Relaxed crystal structures

LaI (P-6m2), relaxed in r2SCAN+rVV10:
{"group": "P-6m2", "cell": {"a": 4.008, "c": 4.831}, "sites": [["La", "1a", 0, 0, 0], ["I", "1d", "1/3", "2/3", 0.5]]}

LiLaI2 (P63/mmc), relaxed in r2SCAN+rVV10:
{"group": "P6_3/mmc", "cell": {"a": 4.075, "c": 16.638}, "sites": [["Li", "2a", 0, 0, 0], ["La", "2d", "2/3", "1/3", 0.25], ["I", "4f", "1/3", "2/3", 0.1048]]}

LaY3I6 (Cm), relaxed in r2SCAN+rVV10:
{"group": "Cm", "cell": {"a": 18.299, "b": 4.099, "c": 11.736, "beta": 120.72}, "sites": [["Y", "2a", 0.074, 0, 0.955], ["Y", "2a", 0.9287, 0, 0.0431], ["La", "2a", 0.136, 0.5, 0.2857], ["Y", "2a", 0.8741, 0.5, 0.7256], ["I", "2a", 0.2234, 0.5, 0.1131], ["I", "2a", 0.784, 0.5, 0.885], ["I", "2a", 0.9526, 0.5, 0.2625], ["I", "2a", 0.0485, 0.5, 0.7378], ["I", "2a", 0.164, 0, 0.5227], ["I", "2a", 0.8457, 0, 0.4998]]}

YI (P-6m2), relaxed in r2SCAN+rVV10:
{"group": "P-6m2", "cell": {"a": 3.867, "c": 4.453}, "sites": [["Y", "1a", 0, 0, 0], ["I", "1d", "1/3", "2/3", 0.5]]}
